Relaxed structures from a DFT study of benzene adsorbed on β-Si3N4(0001) with 6.0 F and 6.0 NH per nm²

They can include metastable forms and reference structures, such as a clean host or a free molecule. Learned potentials proposed many of the starting structures, and made any amorphous part.

A slab (C6F9H33N60Si45), relaxed in r2SCAN+rVV10 with the first 60 atoms held:
153
Lattice="13.1581 0 0 -6.5791 11.3953 0 0 0 29" pbc="T T F"
H 10.907 0.976 5
H 6.859 1.361 5
H 1.971 1.461 5
H 4.328 4.775 5
H 0.28 5.159 5
H 8.55 5.26 5
H -2.251 8.573 5
H 6.859 8.957 5
H 1.971 9.058 5
H 4.546 1.866 5.36
H -0.657 2.727 5.36
H 9.268 3.005 5.359
H -2.033 5.664 5.36
H 5.922 6.525 5.36
H 2.689 6.803 5.359
H 4.546 9.463 5.36
H -0.657 10.323 5.36
H -3.89 10.602 5.359
N 8.772 0 6.197
Si 10.487 0.212 6.197
Si 7.731 1.379 6.197
Si 1.52 2.207 6.197
N -0.203 2.392 6.197
N 4.609 2.426 6.197
N 8.752 2.779 6.197
N 2.193 3.798 6.197
Si 3.908 4.011 6.197
Si 1.152 5.177 6.197
Si 8.099 6.006 6.197
N -1.97 6.225 6.197
N 6.376 6.191 6.197
N 2.173 6.577 6.197
N -4.386 7.597 6.197
Si -2.672 7.809 6.197
Si 7.731 8.975 6.197
Si 1.52 9.804 6.197
N -0.203 9.989 6.197
N 4.609 10.023 6.197
N -4.406 10.375 6.197
N 4.386 0 7.649
N 10.985 1.02 7.649
N 1.97 1.372 7.649
N 6.782 1.406 7.649
Si 5.059 1.591 7.649
Si -1.152 2.42 7.649
Si 9.251 3.586 7.649
N -2.193 3.799 7.649
N 4.406 4.818 7.649
N 0.203 5.205 7.649
N 8.549 5.171 7.649
Si -1.52 5.389 7.649
Si 5.427 6.218 7.649
Si 2.672 7.384 7.649
N 4.386 7.597 7.649
N -2.173 8.617 7.649
N 1.97 8.969 7.649
N 6.782 9.003 7.649
Si 5.059 9.188 7.649
Si -1.152 10.017 7.649
Si -3.908 11.183 7.649
N 8.772 0 9.105
Si 10.488 0.202 9.092
Si 7.738 1.385 9.092
Si 1.51 2.21 9.092
N -0.219 2.386 9.104
N 4.621 2.416 9.103
N 8.755 2.794 9.103
N 2.193 3.798 9.104
Si 3.909 4 9.092
Si 1.16 5.184 9.092
Si 8.088 6.01 9.092
N -1.959 6.214 9.102
N 6.36 6.186 9.104
N 2.177 6.593 9.105
N -4.387 7.598 9.104
Si -2.67 7.799 9.09
Si 7.738 8.984 9.094
Si 1.509 9.808 9.093
N -0.219 9.985 9.105
N 4.622 10.013 9.105
N -4.404 10.393 9.105
N 10.948 1.027 10.537
N 1.991 1.397 10.537
N 6.792 1.374 10.536
N 4.371 4.826 10.537
N 0.213 5.171 10.535
N 8.573 5.197 10.536
N -2.208 8.623 10.531
N 1.993 8.998 10.54
N 6.795 8.976 10.542
Si 5.075 1.588 10.568
Si -1.164 2.405 10.569
Si 9.244 3.603 10.568
Si -1.503 5.385 10.567
Si 5.417 6.205 10.571
Si 2.665 7.403 10.572
Si 5.078 9.187 10.573
Si -1.163 10.002 10.573
Si -3.914 11.198 10.574
N 4.385 0.001 10.67
N -2.193 3.797 10.668
N 4.387 7.598 10.674
N -0.144 2.355 11.945
N 4.607 2.498 11.942
N 8.691 2.744 11.942
N 6.438 6.151 11.946
N -1.971 6.292 11.94
N 2.107 6.545 11.946
N -0.146 9.955 11.949
N 4.609 10.098 11.947
Si 10.461 0.231 11.982
Si 7.726 1.355 11.98
Si 1.542 2.221 11.979
Si 3.883 4.028 11.98
Si 1.146 5.152 11.98
Si 8.125 6.017 11.981
Si -2.693 7.822 11.973
Si 7.733 8.951 11.986
Si 1.538 9.817 11.985
N -4.458 10.339 11.953
N 8.768 0.002 12.138
N 2.191 3.801 12.132
N -4.386 7.596 12.134
H 4.607 1.957 12.798
H -0.61 2.599 12.81
H 9.128 3.033 12.809
H -1.941 5.773 12.809
H 5.972 6.394 12.811
H 2.546 6.83 12.813
H 4.633 9.572 12.812
H -0.619 10.166 12.823
H -3.956 10.568 12.806
F -2.218 8.663 13.232
F 10.922 1.072 13.256
F 2.036 1.411 13.26
F 6.771 1.355 13.256
F 4.343 4.867 13.256
F 0.188 5.129 13.255
F 8.622 5.197 13.256
F 6.771 8.926 13.26
F 2.037 8.999 13.261
H 4.303 1.001 14.784
C -2.275 11.388 15.183
H -4.419 11.26 15.257
H -0.132 11.25 15.251
C -1.07 10.748 15.457
C -3.483 10.754 15.459
C -3.483 9.476 16.01
C -1.074 9.472 16.01
H -4.422 8.981 16.223
H -0.137 8.971 16.221
C -2.279 8.838 16.288
H -2.281 7.843 16.716

A slab (C6F9H33N60Si45), relaxed in r2SCAN+rVV10 with the first 60 atoms held:
153
Lattice="13.1581 0 0 -6.5791 11.3953 0 0 0 29" pbc="T T F"
H 10.907 0.976 5
H 6.859 1.361 5
H 1.971 1.461 5
H 4.328 4.775 5
H 0.28 5.159 5
H 8.55 5.26 5
H -2.251 8.573 5
H 6.859 8.957 5
H 1.971 9.058 5
H 4.546 1.866 5.36
H -0.657 2.727 5.36
H 9.268 3.005 5.359
H -2.033 5.664 5.36
H 5.922 6.525 5.36
H 2.689 6.803 5.359
H 4.546 9.463 5.36
H -0.657 10.323 5.36
H -3.89 10.602 5.359
N 8.772 0 6.197
Si 10.487 0.212 6.197
Si 7.731 1.379 6.197
Si 1.52 2.207 6.197
N -0.203 2.392 6.197
N 4.609 2.426 6.197
N 8.752 2.779 6.197
N 2.193 3.798 6.197
Si 3.908 4.011 6.197
Si 1.152 5.177 6.197
Si 8.099 6.006 6.197
N -1.97 6.225 6.197
N 6.376 6.191 6.197
N 2.173 6.577 6.197
N -4.386 7.597 6.197
Si -2.672 7.809 6.197
Si 7.731 8.975 6.197
Si 1.52 9.804 6.197
N -0.203 9.989 6.197
N 4.609 10.023 6.197
N -4.406 10.375 6.197
N 4.386 0 7.649
N 10.985 1.02 7.649
N 1.97 1.372 7.649
N 6.782 1.406 7.649
Si 5.059 1.591 7.649
Si -1.152 2.42 7.649
Si 9.251 3.586 7.649
N -2.193 3.799 7.649
N 4.406 4.818 7.649
N 0.203 5.205 7.649
N 8.549 5.171 7.649
Si -1.52 5.389 7.649
Si 5.427 6.218 7.649
Si 2.672 7.384 7.649
N 4.386 7.597 7.649
N -2.173 8.617 7.649
N 1.97 8.969 7.649
N 6.782 9.003 7.649
Si 5.059 9.188 7.649
Si -1.152 10.017 7.649
Si -3.908 11.183 7.649
N 8.772 -0.001 9.104
Si 10.488 0.202 9.092
Si 7.74 1.385 9.09
Si 1.51 2.211 9.092
N -0.218 2.386 9.104
N 4.62 2.415 9.105
N 8.757 2.793 9.102
N 2.193 3.798 9.104
Si 3.91 4 9.093
Si 1.16 5.184 9.092
Si 8.088 6.01 9.092
N -1.957 6.215 9.104
N 6.36 6.185 9.105
N 2.176 6.593 9.105
N -4.386 7.597 9.104
Si -2.669 7.799 9.092
Si 7.739 8.982 9.092
Si 1.508 9.807 9.094
N -0.219 9.982 9.104
N 4.621 10.012 9.105
N -4.403 10.391 9.103
N 10.951 1.027 10.536
N 1.994 1.397 10.537
N 6.794 1.373 10.53
N 4.369 4.825 10.539
N 0.216 5.17 10.537
N 8.574 5.196 10.535
N -2.206 8.623 10.537
N 1.988 8.994 10.541
N 6.793 8.969 10.537
Si 5.078 1.588 10.573
Si -1.162 2.405 10.569
Si 9.247 3.603 10.567
Si -1.5 5.386 10.569
Si 5.415 6.203 10.571
Si 2.663 7.401 10.573
Si 5.076 9.185 10.571
Si -1.161 10.004 10.573
Si -3.912 11.198 10.569
N 4.386 -0.001 10.67
N -2.19 3.799 10.668
N 4.385 7.597 10.674
N -0.141 2.354 11.944
N 4.61 2.494 11.949
N 8.696 2.744 11.939
N 6.437 6.149 11.945
N -1.968 6.295 11.944
N 2.108 6.541 11.947
N 4.613 10.097 11.946
N -4.467 10.338 11.943
Si 10.464 0.23 11.981
Si 7.731 1.354 11.972
Si 1.546 2.216 11.982
Si 3.888 4.022 11.984
Si 1.149 5.146 11.982
Si 8.124 6.014 11.98
Si -2.695 7.822 11.978
Si 7.728 8.947 11.98
Si 1.54 9.818 11.986
N -0.146 9.961 11.952
N 8.773 0.001 12.134
N 2.194 3.796 12.138
N 8.771 7.594 12.131
H 4.666 1.979 12.822
H -0.608 2.591 12.81
H 9.129 3.03 12.808
H -1.944 5.77 12.809
H 5.971 6.386 12.812
H 2.552 6.823 12.812
H 4.635 9.572 12.811
H -0.594 10.28 12.806
H -4.009 10.617 12.802
F 6.764 1.348 13.23
F 10.927 1.07 13.256
F 2.032 1.394 13.26
F 4.347 4.862 13.261
F 0.19 5.125 13.256
F 8.623 5.196 13.255
F -2.241 8.654 13.26
F 6.772 8.925 13.256
F 2.042 8.998 13.26
H -2.903 10.787 14.792
H -0.845 9.47 15.161
C -2.019 11.271 15.192
H 3.622 1.801 15.364
C -0.862 10.525 15.408
C 4.528 1.227 15.524
C 0.262 11.134 15.955
C 5.653 1.831 16.075
H 1.163 10.554 16.12
C 6.807 1.087 16.292
H 5.629 2.884 16.332
H 7.684 1.561 16.719

A slab (C6F9H33N60Si45), relaxed in r2SCAN+rVV10 with the first 60 atoms held:
153
Lattice="13.1581 0 0 -6.5791 11.3953 0 0 0 29" pbc="T T F"
H 10.907 0.976 5
H 6.859 1.361 5
H 1.971 1.461 5
H 4.328 4.775 5
H 0.28 5.159 5
H 8.55 5.26 5
H -2.251 8.573 5
H 6.859 8.957 5
H 1.971 9.058 5
H 4.546 1.866 5.36
H -0.657 2.727 5.36
H 9.268 3.005 5.359
H -2.033 5.664 5.36
H 5.922 6.525 5.36
H 2.689 6.803 5.359
H 4.546 9.463 5.36
H -0.657 10.323 5.36
H -3.89 10.602 5.359
N 8.772 0 6.197
Si 10.487 0.212 6.197
Si 7.731 1.379 6.197
Si 1.52 2.207 6.197
N -0.203 2.392 6.197
N 4.609 2.426 6.197
N 8.752 2.779 6.197
N 2.193 3.798 6.197
Si 3.908 4.011 6.197
Si 1.152 5.177 6.197
Si 8.099 6.006 6.197
N -1.97 6.225 6.197
N 6.376 6.191 6.197
N 2.173 6.577 6.197
N -4.386 7.597 6.197
Si -2.672 7.809 6.197
Si 7.731 8.975 6.197
Si 1.52 9.804 6.197
N -0.203 9.989 6.197
N 4.609 10.023 6.197
N -4.406 10.375 6.197
N 4.386 0 7.649
N 10.985 1.02 7.649
N 1.97 1.372 7.649
N 6.782 1.406 7.649
Si 5.059 1.591 7.649
Si -1.152 2.42 7.649
Si 9.251 3.586 7.649
N -2.193 3.799 7.649
N 4.406 4.818 7.649
N 0.203 5.205 7.649
N 8.549 5.171 7.649
Si -1.52 5.389 7.649
Si 5.427 6.218 7.649
Si 2.672 7.384 7.649
N 4.386 7.597 7.649
N -2.173 8.617 7.649
N 1.97 8.969 7.649
N 6.782 9.003 7.649
Si 5.059 9.188 7.649
Si -1.152 10.017 7.649
Si -3.908 11.183 7.649
N 8.772 0 9.104
Si 10.489 0.203 9.093
Si 7.739 1.385 9.092
Si 1.508 2.21 9.094
N -0.22 2.385 9.105
N 4.62 2.415 9.105
N 8.755 2.794 9.103
N 2.193 3.797 9.104
Si 3.909 4 9.092
Si 1.16 5.183 9.09
Si 8.089 6.01 9.092
N -1.959 6.214 9.105
N 6.361 6.185 9.103
N 2.177 6.592 9.103
N -4.386 7.597 9.105
Si -2.669 7.798 9.093
Si 7.739 8.982 9.092
Si 1.509 9.808 9.092
N -0.219 9.984 9.105
N 4.622 10.014 9.104
N -4.403 10.392 9.105
N 10.953 1.026 10.538
N 1.988 1.397 10.541
N 6.793 1.373 10.537
N 4.371 4.826 10.536
N 0.215 5.172 10.531
N 8.572 5.195 10.536
N -2.21 8.623 10.54
N 1.994 8.995 10.536
N 6.794 8.968 10.537
Si 5.076 1.589 10.571
Si -1.161 2.407 10.574
Si 9.245 3.602 10.568
Si -1.502 5.387 10.573
Si 5.415 6.205 10.568
Si 2.667 7.402 10.567
Si 5.078 9.186 10.569
Si -1.165 10.002 10.572
Si -3.917 11.199 10.573
N 4.385 0 10.674
N -2.193 3.798 10.67
N 4.387 7.598 10.668
N 4.612 2.5 11.946
N 8.692 2.741 11.942
N 6.435 6.155 11.942
N -1.969 6.292 11.95
N 2.115 6.543 11.94
N -0.142 9.948 11.946
N 4.612 10.094 11.945
N -4.471 10.338 11.947
Si 10.464 0.226 11.98
Si 7.728 1.35 11.98
Si 1.54 2.221 11.986
N -0.146 2.365 11.953
Si 3.885 4.029 11.981
Si 1.151 5.152 11.974
Si 8.121 6.014 11.98
Si -2.691 7.819 11.985
Si 7.728 8.944 11.982
Si 1.544 9.813 11.98
N 2.194 3.8 12.134
N 8.773 7.593 12.138
N 2.192 11.393 12.133
H 4.637 1.977 12.811
H -0.596 2.682 12.806
H 9.168 3.005 12.796
H -1.913 5.779 12.825
H 5.968 6.388 12.81
H 2.547 6.83 12.809
H 4.633 9.567 12.81
H -0.608 10.186 12.813
H -4.028 10.622 12.813
F 0.187 5.144 13.234
F 10.917 1.062 13.26
F 6.771 1.328 13.256
F 2.042 1.402 13.26
F 4.347 4.869 13.256
F 8.597 5.189 13.259
F -2.233 8.66 13.262
F 6.769 8.923 13.257
F 2.043 8.994 13.255
H 10.13 3.303 14.773
C -2.156 3.801 15.181
H -0.98 2.003 15.252
H -3.102 5.727 15.255
C -1.008 3.066 15.462
C -2.201 5.163 15.463
C 0.096 3.697 16.026
C -1.095 5.79 16.028
H 0.991 3.126 16.244
H -1.129 6.851 16.245
C 0.05 5.056 16.312
H 0.911 5.547 16.751

A slab (C6F9H33N60Si45), relaxed in r2SCAN+rVV10 with the first 60 atoms held:
153
Lattice="13.1581 0 0 -6.5791 11.3953 0 0 0 29" pbc="T T F"
H 10.907 0.976 5
H 6.859 1.361 5
H 1.971 1.461 5
H 4.328 4.775 5
H 0.28 5.159 5
H 8.55 5.26 5
H -2.251 8.573 5
H 6.859 8.957 5
H 1.971 9.058 5
H 4.546 1.866 5.36
H -0.657 2.727 5.36
H 9.268 3.005 5.359
H -2.033 5.664 5.36
H 5.922 6.525 5.36
H 2.689 6.803 5.359
H 4.546 9.463 5.36
H -0.657 10.323 5.36
H -3.89 10.602 5.359
N 8.772 0 6.197
Si 10.487 0.212 6.197
Si 7.731 1.379 6.197
Si 1.52 2.207 6.197
N -0.203 2.392 6.197
N 4.609 2.426 6.197
N 8.752 2.779 6.197
N 2.193 3.798 6.197
Si 3.908 4.011 6.197
Si 1.152 5.177 6.197
Si 8.099 6.006 6.197
N -1.97 6.225 6.197
N 6.376 6.191 6.197
N 2.173 6.577 6.197
N -4.386 7.597 6.197
Si -2.672 7.809 6.197
Si 7.731 8.975 6.197
Si 1.52 9.804 6.197
N -0.203 9.989 6.197
N 4.609 10.023 6.197
N -4.406 10.375 6.197
N 4.386 0 7.649
N 10.985 1.02 7.649
N 1.97 1.372 7.649
N 6.782 1.406 7.649
Si 5.059 1.591 7.649
Si -1.152 2.42 7.649
Si 9.251 3.586 7.649
N -2.193 3.799 7.649
N 4.406 4.818 7.649
N 0.203 5.205 7.649
N 8.549 5.171 7.649
Si -1.52 5.389 7.649
Si 5.427 6.218 7.649
Si 2.672 7.384 7.649
N 4.386 7.597 7.649
N -2.173 8.617 7.649
N 1.97 8.969 7.649
N 6.782 9.003 7.649
Si 5.059 9.188 7.649
Si -1.152 10.017 7.649
Si -3.908 11.183 7.649
N 8.773 0.001 9.104
Si 10.49 0.201 9.094
Si 7.739 1.386 9.092
Si 1.509 2.212 9.092
N -0.219 2.387 9.105
N 4.621 2.417 9.103
N 8.756 2.795 9.105
N 2.193 3.799 9.104
Si 3.909 4.001 9.092
Si 1.159 5.184 9.093
Si 8.088 6.01 9.092
N -1.958 6.214 9.105
N 6.36 6.186 9.104
N 2.177 6.592 9.105
N -4.387 7.597 9.104
Si -2.67 7.799 9.092
Si 7.737 8.983 9.093
Si 1.51 9.809 9.089
N -0.219 9.985 9.102
N 4.622 10.013 9.105
N -4.404 10.392 9.104
N 10.954 1.023 10.541
N 1.994 1.4 10.536
N 6.793 1.373 10.536
N 4.371 4.827 10.536
N 0.215 5.169 10.539
N 8.572 5.197 10.537
N -2.209 8.625 10.535
N 1.992 8.996 10.53
N 6.792 8.973 10.538
Si 5.077 1.588 10.568
Si -1.163 2.404 10.573
Si 9.243 3.603 10.571
Si -1.502 5.386 10.572
Si 5.415 6.207 10.57
Si 2.664 7.401 10.573
Si 5.074 9.186 10.574
Si -1.165 10.004 10.567
Si -3.914 11.201 10.568
N 4.385 0.001 10.667
N -2.193 3.797 10.675
N 4.385 7.598 10.671
N -0.14 2.354 11.947
N 4.609 2.496 11.942
N 8.686 2.745 11.946
N 6.437 6.158 11.945
N -1.967 6.299 11.945
N 2.112 6.545 11.95
N -0.145 9.956 11.94
N -4.466 10.344 11.943
Si 10.463 0.223 11.986
Si 7.726 1.35 11.981
Si 1.547 2.22 11.982
Si 3.887 4.026 11.979
Si 1.151 5.154 11.984
Si 8.124 6.019 11.981
Si -2.693 7.828 11.98
Si 7.73 8.953 11.98
Si 1.541 9.816 11.972
N 4.603 10.087 11.953
N 8.77 0 12.134
N 2.195 3.801 12.136
N -4.386 7.599 12.133
H 4.644 1.977 12.809
H -0.607 2.592 12.813
H 9.126 3.029 12.812
H -1.935 5.779 12.813
H 5.968 6.412 12.806
H 2.516 6.859 12.827
H 4.551 9.539 12.806
H -0.61 10.18 12.811
H -4.029 10.631 12.81
F 2.031 8.98 13.227
F 10.922 1.069 13.26
F 6.768 1.331 13.256
F 2.045 1.401 13.256
F 4.365 4.851 13.257
F 0.194 5.131 13.261
F 8.621 5.201 13.257
F -2.232 8.667 13.256
F 6.782 8.942 13.262
H 5.37 7.854 14.968
H 3.683 6.057 15.256
C 4.375 8.091 15.324
C 3.428 7.084 15.49
H 4.79 10.194 15.511
C 4.053 9.408 15.637
C 2.161 7.395 15.97
H 1.423 6.611 16.097
C 2.786 9.716 16.123
C 1.842 8.71 16.29
H 2.531 10.74 16.366
H 0.853 8.948 16.663
